Relaxed structures from a DFT study of gaseous S(OH)2; name: dihydroxosulfur

They can include metastable forms and fragments. An ion may have rearranged or come apart. Learned potentials proposed many of the starting structures.

The neutral form of S(OH)2 (2 H, 2 O and 1 S atoms, singlet), relaxed in ωB97X-D3(BJ):
5
pbc="F F F"
S 0.241 0.506 0.733
O 0.296 0.918 -0.851
H -0.576 1.23 -1.12
O -0.345 -1.023 0.703
H 0.385 -1.631 0.534

The cation of S(OH)2 (2 H, 2 O and 1 S atoms, charge +1, doublet), relaxed in ωB97X-D3(BJ):
5
pbc="F F F"
S 0.618 0.317 0.574
O 0.009 1.352 -0.392
H -0.373 1.022 -1.231
O -0.272 -0.94 0.292
H 0.018 -1.751 0.757

The anion of S(OH)2 (2 H, 2 O and 1 S atoms, charge -1, doublet), relaxed in ωB97X-D3(BJ):
5
pbc="F F F"
S 0.089 0.19 0.28
O 0.456 1.389 -1.121
H -0.402 1.793 -1.28
O -0.468 -1.416 1.081
H 0.326 -1.956 1.04
